Relaxed point defects in ZnZr6N4 (Cmcm)

Each is one defect in a periodic cell, named by the atoms that it adds and removes. Nearby atoms may have rearranged, and its site needn't be the most stable one. Unless it was free, the lattice is the bulk crystal's, which may come from another functional.

One interstitial He atom (HeN24Zn6Zr36), relaxed in r2SCAN with the lattice free:
67
Lattice="0 0.0305 -17.1943 4.977 -5.5609 17.2041 -4.977 -5.5609 17.2041" pbc="T T T"
N 0.002 -1.005 -10.657
Zr 0.008 -3.023 -7.221
Zn 0.082 -1.721 -4.384
Zr -1.658 -3.89 -4.334
Zr 1.666 -3.871 -4.28
He -1.658 -2.438 -2.739
N -1.658 -4.528 -2.026
N 1.671 -4.515 -2.046
Zr 0.067 -3.099 -1.288
Zr -0.012 -0.03 0.028
N -3.328 -4.018 0.698
N 0.013 -4.018 0.698
N 3.319 -4.016 0.7
Zr -1.658 -2.488 1.433
Zr 1.664 -2.481 1.416
N 0.004 -1.048 2.094
Zr -3.309 -5.133 2.608
Zr -0.007 -5.133 2.608
Zr 3.319 -5.132 2.603
Zn -1.658 -3.769 4.322
Zn 1.654 -3.781 4.319
Zr 0.002 -1.644 4.319
Zr -3.312 -5.122 6.044
Zr -0.003 -5.122 6.044
Zr 3.319 -5.12 6.044
N -1.658 -6.573 6.543
N 1.659 -6.566 6.547
Zr -1.658 -2.465 7.235
Zr 1.661 -2.464 7.236
N -3.321 -3.992 7.937
N 0.006 -3.992 7.937
N 3.319 -3.996 7.946
Zr -1.658 -5.52 8.603
Zr 1.665 -5.525 8.608
N -3.317 -7.059 9.273
N 0.002 -7.059 9.273
N 3.319 -7.053 9.284
Zr -1.658 -8.594 9.998
Zr 1.654 -8.584 9.983
N -1.658 -4.468 10.675
N 1.666 -4.491 10.678
Zr 3.319 -5.953 11.203
Zr -3.305 -5.92 11.152
Zr -0.01 -5.92 11.152
Zn 1.58 -7.282 12.82
Zr -0.004 -9.432 12.924
Zn -1.658 -7.285 12.887
Zr -3.323 -5.974 14.646
Zr 0.008 -5.974 14.646
Zr 3.319 -5.945 14.613
N -0.01 -10.076 15.158
Zr 1.594 -8.66 15.916
Zr -1.658 -8.637 15.867
N -3.315 -7.095 16.564
N 0 -7.095 16.564
N 3.319 -7.116 16.575
Zr -1.658 -5.593 17.25
Zr 1.673 -5.591 17.232
Zr -0.002 -8.042 18.62
N -1.658 -6.618 19.313
N 1.658 -6.609 19.298
Zn 0.008 -9.342 21.523
Zr -1.658 -7.219 21.521
Zr 1.66 -7.205 21.523
Zr 0.001 -8.025 24.44
Zr -0.003 -11.086 25.812
N -0.004 -10.052 27.882

One interstitial H atom (HN40Zn10Zr60), relaxed in r2SCAN with the lattice free:
111
Lattice="8.299 -5.5248 0 16.598 0 0 33.196 0 17.1415" pbc="T T T"
Zr 3.332 -0.012 0.006
Zr 6.655 -0.013 0.007
Zr 9.974 -0.013 0.007
Zr 13.296 -0.012 0.006
Zr 16.613 -0.012 0.004
N 9.974 -4.007 0.675
N 13.294 -4.006 0.676
N 16.613 -4.007 0.675
N 19.933 -4.006 0.676
N 23.253 -4.007 0.675
Zr 8.314 -2.472 1.368
Zr 11.635 -2.471 1.372
Zr 14.953 -2.471 1.375
Zr 18.274 -2.471 1.375
Zr 21.592 -2.471 1.372
N 6.654 -1.047 2.076
N 9.974 -1.047 2.076
N 13.292 -1.046 2.074
N 16.613 -1.046 2.074
N 19.934 -1.046 2.074
Zr 13.295 -5.126 2.569
Zr 16.613 -5.125 2.569
Zr 19.932 -5.126 2.569
Zr 23.252 -5.126 2.568
Zr 26.573 -5.126 2.568
Zn 14.953 -3.78 4.29
Zn 18.274 -3.78 4.29
Zn 21.592 -3.781 4.29
Zn 24.912 -3.784 4.29
Zn 28.233 -3.781 4.29
Zr 13.295 -1.656 4.29
Zr 16.613 -1.657 4.29
Zr 19.931 -1.656 4.29
Zr 23.254 -1.659 4.29
Zr 26.571 -1.659 4.29
Zr 19.932 -5.126 6.01
Zr 23.252 -5.126 6.011
Zr 26.573 -5.126 6.011
Zr 29.893 -5.126 6.01
Zr 33.211 -5.125 6.01
N 16.613 -1.046 6.505
N 19.934 -1.046 6.505
N 23.252 -1.047 6.504
N 26.572 -1.047 6.504
N 29.89 -1.046 6.505
Zr 18.274 -2.471 7.205
Zr 21.592 -2.471 7.207
Zr 24.912 -2.472 7.211
Zr 28.233 -2.471 7.207
Zr 31.551 -2.471 7.205
N 23.253 -4.007 7.905
N 26.572 -4.007 7.905
N 29.892 -4.006 7.903
N 33.211 -4.007 7.904
N 36.531 -4.006 7.903
Zr 19.93 -0.012 8.573
Zr 23.253 -0.013 8.572
Zr 26.572 -0.013 8.572
Zr 29.894 -0.012 8.573
Zr 33.211 -0.012 8.575
N 24.912 -1.55 9.235
N 21.594 -1.543 9.242
N 28.23 -1.543 9.242
N 31.549 -1.543 9.244
N 34.873 -1.543 9.244
Zr 26.574 -3.079 9.946
Zr 29.89 -3.076 9.945
Zr 33.211 -3.068 9.931
Zr 36.532 -3.076 9.945
Zr 39.849 -3.079 9.946
N 28.23 -4.503 10.641
N 31.559 -4.497 10.648
N 34.863 -4.497 10.648
N 38.193 -4.503 10.641
N 41.51 -4.505 10.644
Zr 24.912 -0.443 11.123
Zr 28.229 -0.419 11.129
Zr 31.551 -0.428 11.139
Zr 34.871 -0.428 11.139
Zr 38.194 -0.419 11.129
H 33.211 -4.902 12.86
Zr 31.507 -3.864 12.86
Zr 34.915 -3.864 12.86
Zr 38.188 -3.899 12.86
Zr 41.51 -3.895 12.86
Zr 44.832 -3.899 12.86
Zn 33.211 -1.777 12.86
Zn 39.835 -1.782 12.86
Zn 43.185 -1.782 12.86
Zn 29.866 -1.745 12.86
Zn 36.557 -1.745 12.86
Zr 31.551 -0.428 14.582
Zr 34.871 -0.428 14.582
Zr 38.194 -0.419 14.592
Zr 41.51 -0.443 14.598
Zr 44.827 -0.419 14.592
N 38.193 -4.503 15.08
N 41.51 -4.505 15.077
N 44.828 -4.503 15.08
N 48.157 -4.497 15.073
N 51.461 -4.497 15.073
Zr 36.532 -3.076 15.776
Zr 39.849 -3.079 15.775
Zr 43.172 -3.079 15.775
Zr 46.488 -3.076 15.776
Zr 49.809 -3.068 15.789
N 41.51 -1.55 16.485
N 34.873 -1.543 16.476
N 38.192 -1.543 16.478
N 44.828 -1.543 16.478
N 48.147 -1.543 16.476

One interstitial Li atom (LiN40Zn10Zr60), relaxed in r2SCAN with the lattice free:
111
Lattice="8.3094 -5.5305 -0.0074 16.6187 0 0 33.2375 0.023 17.1838" pbc="T T T"
Zr 11.631 -5.514 0
Zr 18.291 -5.515 -0.009
Zr 21.591 -5.515 -0.009
Zr 6.665 -0.008 0.007
Zr 16.598 -0.008 0.007
N 9.953 -3.997 0.699
N 13.31 -3.997 0.699
N 16.632 -3.992 0.666
N 19.941 -3.968 0.667
N 23.25 -3.992 0.666
Zr 8.291 -2.453 1.394
Zr 11.631 -2.451 1.353
Zr 14.972 -2.453 1.394
Zr 18.287 -2.452 1.363
Zr 21.595 -2.452 1.363
N 6.642 -1.024 2.078
N 9.963 -1.029 2.061
N 13.3 -1.029 2.061
N 16.621 -1.024 2.078
N 19.941 -1.03 2.071
Zr 19.941 -5.121 2.546
Zr 13.29 -5.113 2.568
Zr 16.624 -5.112 2.56
Zr 23.258 -5.112 2.56
Zr 26.592 -5.113 2.568
Zn 14.958 -3.767 4.284
Zn 18.281 -3.773 4.279
Zn 21.601 -3.773 4.279
Zn 24.924 -3.767 4.284
Zn 28.25 -3.762 4.283
Zr 13.292 -1.64 4.28
Zr 16.616 -1.643 4.285
Zr 19.941 -1.647 4.281
Zr 23.266 -1.643 4.285
Zr 26.59 -1.64 4.28
Zr 19.941 -5.119 6.001
Zr 23.263 -5.119 6.003
Zr 26.589 -5.12 5.998
Zr 29.911 -5.12 5.998
Zr 33.237 -5.119 6.003
N 16.616 -1.032 6.501
N 19.941 -1.037 6.49
N 23.266 -1.032 6.501
N 26.589 -1.032 6.502
N 29.911 -1.032 6.502
Zr 18.278 -2.462 7.195
Zr 21.603 -2.462 7.195
Zr 24.928 -2.459 7.2
Zr 28.25 -2.456 7.2
Zr 31.572 -2.459 7.2
N 23.263 -3.996 7.893
N 26.585 -3.999 7.887
N 29.916 -3.999 7.887
N 33.238 -3.996 7.893
N 36.56 -3.999 7.891
Zr 16.61 0.001 8.568
Zr 19.941 -0.006 8.564
Zr 23.272 0.001 8.568
Zr 26.591 0.001 8.577
Zr 29.91 0.001 8.577
N 21.601 -1.538 9.225
N 24.93 -1.53 9.242
N 28.25 -1.531 9.242
N 31.57 -1.53 9.242
N 34.9 -1.538 9.225
Zr 26.582 -3.065 9.925
Zr 29.918 -3.065 9.925
Zr 33.23 -3.068 9.932
Zr 36.56 -3.069 9.927
Zr 39.889 -3.068 9.932
N 28.25 -4.531 10.576
N 31.584 -4.493 10.636
N 34.898 -4.485 10.639
N 38.221 -4.485 10.639
N 41.535 -4.493 10.636
Zr 24.935 -0.41 11.141
Zr 28.25 -0.407 11.144
Zr 31.565 -0.41 11.141
Zr 34.869 -0.433 11.114
Zr 38.25 -0.433 11.114
Zr 44.869 -3.997 12.689
Zr 31.577 -3.868 12.85
Zr 41.542 -3.868 12.85
Zr 34.882 -3.833 12.838
Zr 38.237 -3.833 12.838
Zn 29.89 -1.745 12.869
Zn 33.225 -1.716 12.894
Zn 36.56 -1.7 12.874
Zn 39.894 -1.716 12.894
Zn 43.229 -1.745 12.869
Li 44.869 -2.539 14.53
Zr 31.567 -0.369 14.599
Zr 34.903 -0.36 14.617
Zr 38.216 -0.36 14.617
Zr 41.552 -0.369 14.599
Zr 44.869 -0.197 14.593
N 41.515 -4.474 15.092
N 48.223 -4.474 15.092
N 38.244 -4.425 15.103
N 44.869 -4.397 15.086
N 51.494 -4.425 15.103
Zr 36.56 -2.998 15.808
Zr 39.862 -3.032 15.805
Zr 49.876 -3.032 15.805
Zr 43.052 -3.067 15.911
Zr 46.686 -3.067 15.911
N 44.869 -1.537 16.405
N 34.893 -1.483 16.511
N 38.226 -1.483 16.511
N 41.535 -1.486 16.517
N 48.203 -1.486 16.517

One interstitial O atom (N40OZn10Zr60), relaxed in r2SCAN with the lattice free:
111
Lattice="8.3012 -5.5295 0 16.6025 0 0 33.205 0 17.1785" pbc="T T T"
N 19.923 -3.986 0.631
N 9.953 -3.997 0.654
N 13.292 -3.997 0.654
N 16.608 -3.992 0.654
N 23.239 -3.992 0.654
Zr 11.622 -2.479 1.309
Zr 8.291 -2.46 1.353
Zr 14.953 -2.46 1.353
Zr 18.26 -2.453 1.363
Zr 21.586 -2.453 1.363
N 9.985 -1.06 2.044
N 13.259 -1.06 2.044
N 6.636 -1.026 2.053
N 16.608 -1.026 2.053
N 19.923 -1.026 2.061
Zr 16.626 -5.13 2.542
Zr 23.221 -5.13 2.542
Zr 13.286 -5.107 2.557
Zr 19.923 -5.068 2.556
Zr 26.561 -5.107 2.557
Zn 15.019 -3.835 4.288
Zn 24.828 -3.835 4.288
Zn 28.225 -3.809 4.288
Zn 18.194 -3.713 4.288
Zn 21.653 -3.713 4.288
Zr 13.363 -1.723 4.288
Zr 26.483 -1.723 4.288
Zr 16.599 -1.603 4.288
Zr 19.923 -1.643 4.288
Zr 23.248 -1.603 4.288
O 11.622 -0.708 4.288
Zr 19.923 -5.068 6.02
Zr 23.221 -5.13 6.034
Zr 26.561 -5.107 6.02
Zr 29.888 -5.107 6.02
Zr 33.228 -5.13 6.034
N 26.588 -1.06 6.532
N 29.861 -1.06 6.532
N 16.608 -1.026 6.523
N 19.923 -1.026 6.515
N 23.238 -1.026 6.523
Zr 18.26 -2.453 7.213
Zr 21.586 -2.453 7.213
Zr 24.894 -2.46 7.223
Zr 31.556 -2.46 7.223
Zr 28.225 -2.479 7.268
N 23.239 -3.992 7.922
N 26.555 -3.997 7.923
N 29.894 -3.997 7.923
N 33.21 -3.992 7.922
N 36.526 -3.986 7.945
Zr 24.899 -5.527 8.587
Zr 31.55 -5.527 8.587
Zr 34.87 -5.526 8.603
Zr 38.181 -5.526 8.603
Zr 19.923 -0.002 8.586
N 21.583 -1.527 9.257
N 24.908 -1.536 9.264
N 28.225 -1.522 9.26
N 31.541 -1.536 9.264
N 34.866 -1.527 9.257
Zr 26.558 -3.07 9.969
Zr 29.891 -3.07 9.969
Zr 33.206 -3.068 9.959
Zr 36.526 -3.069 9.957
Zr 39.846 -3.068 9.959
N 28.225 -4.499 10.661
N 31.55 -4.496 10.661
N 34.864 -4.494 10.668
N 38.188 -4.494 10.668
N 41.502 -4.496 10.661
Zr 24.904 -0.409 11.156
Zr 28.225 -0.415 11.161
Zr 31.545 -0.409 11.156
Zr 34.865 -0.412 11.152
Zr 38.187 -0.412 11.152
Zr 31.545 -3.89 12.877
Zr 34.871 -3.879 12.877
Zr 38.181 -3.879 12.877
Zr 41.507 -3.89 12.877
Zr 44.827 -3.881 12.877
Zn 29.893 -1.762 12.877
Zn 33.203 -1.757 12.877
Zn 39.849 -1.757 12.877
Zn 43.158 -1.762 12.877
Zn 36.526 -1.748 12.877
Zr 31.545 -0.409 14.599
Zr 34.865 -0.412 14.603
Zr 38.187 -0.412 14.603
Zr 41.507 -0.409 14.599
Zr 44.827 -0.415 14.593
N 38.188 -4.494 15.087
N 41.502 -4.496 15.094
N 44.827 -4.499 15.094
N 48.152 -4.496 15.094
N 51.466 -4.494 15.087
Zr 36.526 -3.069 15.798
Zr 39.846 -3.068 15.796
Zr 43.161 -3.07 15.786
Zr 46.493 -3.07 15.786
Zr 49.808 -3.068 15.796
N 34.866 -1.527 16.498
N 38.185 -1.527 16.498
N 41.511 -1.536 16.491
N 44.827 -1.522 16.495
N 48.143 -1.536 16.491
Zr 41.501 -5.527 17.168
Zr 48.153 -5.527 17.168
Zr 51.473 -5.526 17.152
Zr 54.784 -5.526 17.152
Zr 36.526 -0.002 17.168

One interstitial Ni atom (N40NiZn10Zr60), relaxed in r2SCAN with the lattice free:
111
Lattice="8.2982 -5.5342 -0.0137 16.5965 0 0 33.193 0.0423 17.2457" pbc="T T T"
Zr 11.615 -5.531 0.023
Zr 18.263 -5.517 0.009
Zr 21.562 -5.517 0.009
Zr 6.648 -0.014 0.024
Zr 16.581 -0.014 0.024
N 9.947 -4.008 0.713
N 13.283 -4.008 0.713
N 16.595 -3.992 0.684
N 19.913 -3.981 0.687
N 23.231 -3.992 0.684
Zr 8.289 -2.455 1.418
Zr 14.941 -2.455 1.418
Zr 18.254 -2.457 1.379
Zr 21.572 -2.457 1.379
Zr 11.615 -2.447 1.408
N 6.631 -1.029 2.099
N 9.955 -1.019 2.09
N 13.274 -1.019 2.09
N 16.598 -1.029 2.099
N 19.913 -1.036 2.097
Zr 13.274 -5.119 2.588
Zr 16.595 -5.115 2.577
Zr 19.913 -5.108 2.582
Zr 23.23 -5.115 2.577
Zr 26.552 -5.119 2.588
Zn 14.938 -3.776 4.307
Zn 18.246 -3.777 4.306
Zn 21.58 -3.777 4.306
Zn 24.888 -3.776 4.307
Zn 28.211 -3.769 4.309
Zr 19.913 -1.657 4.303
Zr 13.278 -1.644 4.306
Zr 16.588 -1.646 4.308
Zr 23.238 -1.646 4.308
Zr 26.548 -1.645 4.306
Zr 19.913 -5.127 6.023
Zr 23.229 -5.128 6.028
Zr 26.55 -5.131 6.019
Zr 29.872 -5.131 6.019
Zr 33.193 -5.128 6.028
N 16.59 -1.041 6.528
N 19.913 -1.049 6.507
N 23.235 -1.041 6.528
N 26.553 -1.04 6.534
N 29.869 -1.04 6.534
Zr 18.252 -2.473 7.219
Zr 21.573 -2.473 7.219
Zr 24.894 -2.468 7.23
Zr 28.211 -2.465 7.228
Zr 31.528 -2.468 7.23
N 23.232 -4.007 7.92
N 26.547 -4.011 7.91
N 29.875 -4.011 7.91
N 33.19 -4.007 7.92
N 36.509 -4.006 7.914
Zr 19.913 -0.021 8.58
Zr 23.239 -0.008 8.6
Zr 26.555 -0.004 8.608
Zr 29.868 -0.004 8.608
Zr 33.183 -0.008 8.6
N 21.57 -1.55 9.252
N 34.853 -1.55 9.252
N 24.897 -1.541 9.271
N 28.211 -1.545 9.27
N 31.525 -1.541 9.271
Zr 26.543 -3.08 9.952
Zr 29.88 -3.08 9.952
Zr 33.183 -3.082 9.963
Zr 36.509 -3.085 9.951
Zr 39.836 -3.082 9.963
N 28.211 -4.563 10.555
N 31.54 -4.508 10.666
N 34.847 -4.493 10.672
N 38.172 -4.493 10.672
N 41.479 -4.508 10.666
Zr 34.812 -0.462 11.146
Zr 38.207 -0.462 11.146
Zr 24.898 -0.419 11.175
Zr 28.211 -0.408 11.164
Zr 31.524 -0.419 11.175
Zr 44.808 -4.058 12.672
Zr 31.531 -3.89 12.886
Zr 41.487 -3.89 12.886
Zr 34.829 -3.845 12.882
Zr 38.19 -3.845 12.882
Zn 29.885 -1.724 12.889
Zn 36.509 -1.704 12.934
Zn 43.134 -1.724 12.889
Zn 33.165 -1.718 12.957
Zn 39.854 -1.718 12.957
Ni 44.808 -2.559 14.381
Zr 34.856 -0.364 14.688
Zr 38.163 -0.364 14.688
Zr 31.533 -0.344 14.674
Zr 41.485 -0.344 14.674
Zr 44.808 -0.205 14.671
N 41.48 -4.455 15.163
N 44.808 -4.465 15.197
N 48.135 -4.455 15.163
N 38.198 -4.419 15.174
N 51.418 -4.419 15.174
Zr 36.509 -2.993 15.88
Zr 39.821 -3.023 15.877
Zr 49.794 -3.023 15.877
Zr 43.029 -3.038 15.989
Zr 46.586 -3.038 15.989
N 34.847 -1.472 16.587
N 38.172 -1.472 16.587
N 41.487 -1.472 16.591
N 48.128 -1.472 16.591
N 44.808 -1.45 16.612

One interstitial C atom (CN40Zn10Zr60), relaxed in r2SCAN with the lattice free:
111
Lattice="8.2816 -5.5507 0 16.5633 0 0 33.1265 0 17.1354" pbc="T T T"
Zr 6.65 -0.003 0.016
Zr 9.939 0.001 0.014
Zr 13.229 -0.003 0.016
N 9.939 -4.023 0.661
N 13.27 -4.02 0.661
N 16.567 -4.019 0.68
N 19.874 -4.019 0.68
N 23.171 -4.02 0.661
Zr 8.266 -2.49 1.361
Zr 11.612 -2.49 1.361
Zr 14.932 -2.49 1.368
Zr 18.221 -2.47 1.379
Zr 21.509 -2.49 1.368
N 9.939 -1.148 1.983
N 6.65 -1.051 2.071
N 13.228 -1.051 2.071
N 16.561 -1.02 2.06
N 19.88 -1.02 2.06
Zr 13.291 -5.144 2.54
Zr 23.15 -5.144 2.54
Zr 16.649 -5.16 2.644
Zr 19.792 -5.16 2.644
Zr 26.502 -5.125 2.557
C 18.221 -5.294 4.288
Zn 24.75 -3.862 4.288
Zn 28.255 -3.862 4.288
Zn 14.914 -3.778 4.288
Zn 21.528 -3.778 4.288
Zn 18.221 -3.412 4.288
Zr 26.502 -1.85 4.288
Zr 13.277 -1.67 4.288
Zr 23.164 -1.67 4.288
Zr 16.488 -1.549 4.288
Zr 19.953 -1.549 4.288
Zr 19.792 -5.16 5.932
Zr 33.212 -5.16 5.932
Zr 23.15 -5.144 6.036
Zr 26.502 -5.125 6.019
Zr 29.854 -5.144 6.036
N 23.213 -1.051 6.505
N 29.792 -1.051 6.505
N 16.561 -1.02 6.516
N 19.88 -1.02 6.516
N 26.502 -1.148 6.593
Zr 18.221 -2.47 7.197
Zr 21.509 -2.49 7.208
Zr 24.83 -2.49 7.215
Zr 28.175 -2.49 7.215
Zr 31.496 -2.49 7.208
N 23.171 -4.02 7.916
N 26.502 -4.023 7.916
N 29.834 -4.02 7.916
N 33.13 -4.019 7.896
N 36.438 -4.019 7.896
Zr 19.888 -0.004 8.58
Zr 23.213 -0.003 8.56
Zr 26.502 0.001 8.562
Zr 29.792 -0.003 8.56
Zr 33.116 -0.004 8.58
N 21.539 -1.545 9.24
N 24.854 -1.545 9.247
N 28.151 -1.545 9.247
N 31.466 -1.545 9.24
N 34.784 -1.539 9.236
Zr 26.502 -3.086 9.942
Zr 29.825 -3.086 9.949
Zr 33.131 -3.083 9.941
Zr 36.437 -3.083 9.941
Zr 39.743 -3.086 9.949
N 28.165 -4.518 10.648
N 31.473 -4.52 10.64
N 34.784 -4.524 10.637
N 38.094 -4.52 10.64
N 41.403 -4.518 10.648
Zr 24.84 -0.417 11.136
Zr 28.164 -0.417 11.136
Zr 31.469 -0.423 11.139
Zr 34.784 -0.416 11.124
Zr 38.099 -0.423 11.139
Zr 31.476 -3.904 12.856
Zr 34.784 -3.909 12.856
Zr 38.091 -3.904 12.856
Zr 41.411 -3.911 12.856
Zr 44.72 -3.911 12.856
Zn 29.814 -1.78 12.856
Zn 33.135 -1.771 12.856
Zn 36.433 -1.771 12.856
Zn 39.754 -1.78 12.856
Zn 43.066 -1.772 12.856
Zr 31.469 -0.423 14.572
Zr 34.784 -0.416 14.587
Zr 38.099 -0.423 14.572
Zr 41.404 -0.417 14.575
Zr 44.728 -0.417 14.575
N 38.094 -4.52 15.071
N 41.403 -4.518 15.064
N 44.728 -4.518 15.064
N 48.037 -4.52 15.071
N 51.347 -4.524 15.075
Zr 36.437 -3.083 15.77
Zr 39.743 -3.086 15.762
Zr 43.066 -3.086 15.769
Zr 46.388 -3.086 15.762
Zr 49.694 -3.083 15.77
N 34.784 -1.539 16.476
N 38.102 -1.545 16.471
N 41.417 -1.545 16.465
N 44.714 -1.545 16.465
N 48.029 -1.545 16.471
Zr 36.452 -0.004 17.132
Zr 49.679 -0.004 17.132

One interstitial B atom (BN40Zn10Zr60), relaxed in r2SCAN with the lattice free:
111
Lattice="8.2861 -5.5147 -0.0432 16.5721 0 0 33.1443 0.1334 17.2853" pbc="T T T"
Zr 8.301 -5.451 -0.036
Zr 11.589 -5.451 -0.036
Zr 14.888 -5.438 -0.022
Zr 18.231 -5.433 -0.015
Zr 21.573 -5.438 -0.022
N 9.945 -3.921 0.645
N 13.244 -3.912 0.631
N 16.563 -3.914 0.643
N 19.898 -3.914 0.643
N 23.217 -3.912 0.631
Zr 14.915 -2.397 1.345
Zr 18.231 -2.393 1.344
Zr 21.546 -2.397 1.345
Zr 8.287 -2.395 1.375
Zr 11.602 -2.395 1.375
N 6.627 -0.974 2.069
N 9.945 -0.967 2.076
N 13.262 -0.974 2.069
N 16.576 -0.987 2.071
N 19.886 -0.987 2.071
Zr 13.247 -5.051 2.524
Zr 23.214 -5.051 2.524
Zr 26.517 -5.058 2.537
Zr 16.57 -5.042 2.537
Zr 19.891 -5.042 2.537
Zn 14.898 -3.733 4.268
Zn 18.231 -3.734 4.271
Zn 21.564 -3.733 4.268
Zn 24.856 -3.711 4.268
Zn 28.178 -3.711 4.268
Zr 13.266 -1.584 4.285
Zr 16.562 -1.618 4.283
Zr 19.899 -1.618 4.283
Zr 23.196 -1.584 4.285
Zr 26.517 -1.584 4.288
Zr 26.517 -5.109 5.944
Zr 19.892 -5.066 5.988
Zr 23.207 -5.083 5.986
Zr 29.827 -5.083 5.986
Zr 33.142 -5.066 5.988
N 16.578 -1.018 6.503
N 19.884 -1.018 6.503
N 23.203 -0.994 6.53
N 26.517 -1.001 6.525
N 29.83 -0.994 6.53
Zr 24.851 -2.446 7.142
Zr 28.182 -2.446 7.142
Zr 18.231 -2.438 7.226
Zr 21.549 -2.437 7.215
Zr 31.485 -2.437 7.215
N 26.517 -4.013 7.823
N 23.2 -3.976 7.897
N 29.834 -3.976 7.897
N 33.145 -3.988 7.917
N 36.461 -3.988 7.917
Zr 16.567 -0.011 8.574
Zr 19.894 -0.011 8.574
Zr 23.212 0.004 8.619
Zr 26.517 0.001 8.602
Zr 29.822 0.004 8.619
N 24.846 -1.504 9.216
N 28.187 -1.504 9.216
N 21.547 -1.51 9.286
N 31.486 -1.51 9.286
N 34.803 -1.523 9.283
Zr 26.517 -3.072 9.859
Zr 29.832 -3.042 9.907
Zr 39.774 -3.042 9.907
Zr 33.146 -3.068 9.964
Zr 36.459 -3.068 9.964
N 28.191 -4.509 10.592
N 41.414 -4.509 10.592
N 31.495 -4.475 10.665
N 34.803 -4.502 10.685
N 38.111 -4.475 10.665
Zr 24.94 -0.503 11.244
Zr 28.093 -0.503 11.244
Zr 31.481 -0.385 11.196
Zr 34.803 -0.401 11.182
Zr 38.125 -0.385 11.196
B 26.517 -2.217 11.813
Zr 31.512 -3.784 12.85
Zr 38.094 -3.784 12.85
Zr 41.494 -3.685 12.787
Zr 44.684 -3.685 12.787
Zr 34.803 -3.778 12.928
Zn 33.145 -1.632 12.998
Zn 36.46 -1.632 12.998
Zn 29.87 -1.611 13.058
Zn 39.735 -1.611 13.058
Zn 43.089 -1.45 13.517
Zr 31.53 -0.186 14.69
Zr 34.803 -0.202 14.681
Zr 38.075 -0.186 14.69
Zr 41.362 -0.157 14.8
Zr 44.816 -0.157 14.8
N 41.447 -4.27 15.155
N 44.731 -4.27 15.155
N 51.375 -4.255 15.207
N 38.179 -4.244 15.173
N 47.999 -4.244 15.173
Zr 39.786 -2.855 15.869
Zr 43.089 -2.866 15.898
Zr 46.392 -2.855 15.869
Zr 36.47 -2.841 15.879
Zr 49.708 -2.841 15.879
N 34.803 -1.33 16.586
N 38.113 -1.32 16.593
N 41.432 -1.311 16.64
N 44.746 -1.311 16.64
N 48.065 -1.32 16.593

One interstitial Mg atom (MgN40Zn10Zr60), relaxed in r2SCAN with the lattice free:
111
Lattice="8.3205 -5.5356 -0.0135 16.6411 0 0 33.2821 0.0416 17.2497" pbc="T T T"
Zr 11.647 -5.514 0.024
Zr 18.315 -5.5 0.005
Zr 21.62 -5.5 0.005
Zr 6.681 -0.006 0.027
Zr 16.613 -0.006 0.027
N 9.966 -3.999 0.735
N 13.329 -3.999 0.735
N 16.657 -3.986 0.681
N 19.968 -3.956 0.684
N 23.278 -3.986 0.681
Zr 8.295 -2.445 1.425
Zr 11.647 -2.435 1.362
Zr 14.999 -2.445 1.425
Zr 18.311 -2.445 1.38
Zr 21.624 -2.445 1.38
N 6.649 -1.014 2.101
N 9.978 -1.018 2.079
N 13.316 -1.018 2.079
N 16.645 -1.014 2.101
N 19.968 -1.022 2.094
Zr 13.31 -5.113 2.593
Zr 16.648 -5.108 2.577
Zr 19.968 -5.114 2.562
Zr 23.287 -5.108 2.577
Zr 26.625 -5.113 2.593
Zn 14.98 -3.764 4.305
Zn 18.303 -3.773 4.3
Zn 21.633 -3.773 4.3
Zn 24.955 -3.764 4.305
Zn 28.288 -3.756 4.306
Zr 19.968 -1.652 4.295
Zr 13.31 -1.637 4.298
Zr 16.636 -1.641 4.306
Zr 23.299 -1.641 4.306
Zr 26.625 -1.637 4.298
Zr 19.968 -5.124 6.017
Zr 23.294 -5.124 6.022
Zr 26.623 -5.125 6.01
Zr 29.953 -5.125 6.01
Zr 33.283 -5.124 6.022
N 16.638 -1.032 6.52
N 19.968 -1.041 6.497
N 23.298 -1.032 6.52
N 26.626 -1.03 6.526
N 29.95 -1.03 6.526
Zr 18.303 -2.467 7.205
Zr 21.632 -2.467 7.205
Zr 24.962 -2.46 7.217
Zr 28.288 -2.456 7.218
Zr 31.614 -2.46 7.217
N 23.292 -3.998 7.911
N 26.621 -4.004 7.902
N 29.956 -4.004 7.902
N 33.284 -3.998 7.911
N 36.609 -4.005 7.91
Zr 16.631 0.002 8.583
Zr 19.968 -0.019 8.574
Zr 23.305 0.002 8.583
Zr 26.629 0.002 8.604
Zr 29.947 0.002 8.604
N 21.625 -1.547 9.23
N 34.951 -1.547 9.23
N 24.966 -1.53 9.262
N 28.288 -1.534 9.27
N 31.611 -1.53 9.262
Zr 26.611 -3.07 9.939
Zr 29.965 -3.07 9.939
Zr 36.609 -3.081 9.942
Zr 33.273 -3.069 9.951
Zr 39.945 -3.069 9.951
N 28.288 -4.563 10.52
N 31.626 -4.491 10.657
N 34.943 -4.486 10.664
N 38.274 -4.486 10.664
N 41.591 -4.491 10.657
Zr 34.894 -0.459 11.125
Zr 38.323 -0.459 11.125
Zr 24.957 -0.394 11.156
Zr 28.288 -0.405 11.181
Zr 31.619 -0.394 11.156
Zr 44.929 -4.136 12.587
Zr 31.612 -3.88 12.892
Zr 41.605 -3.88 12.892
Zr 34.919 -3.814 12.867
Zr 38.298 -3.814 12.867
Zn 30.008 -1.715 12.859
Zn 36.609 -1.671 12.923
Zn 43.21 -1.715 12.859
Zn 33.25 -1.695 12.952
Zn 39.968 -1.695 12.952
Mg 44.929 -2.514 14.415
Zr 31.606 -0.341 14.672
Zr 34.95 -0.332 14.688
Zr 38.268 -0.332 14.688
Zr 41.612 -0.341 14.672
Zr 44.929 -0.062 14.683
N 41.558 -4.46 15.164
N 48.3 -4.46 15.164
N 38.32 -4.377 15.172
N 44.929 -4.411 15.206
N 51.539 -4.377 15.172
Zr 36.609 -2.954 15.887
Zr 39.911 -3.005 15.882
Zr 49.947 -3.005 15.882
Zr 43.054 -3.053 16.033
Zr 46.805 -3.053 16.033
N 44.929 -1.491 16.505
N 41.587 -1.452 16.602
N 48.272 -1.452 16.602
N 34.939 -1.449 16.592
N 38.279 -1.449 16.592
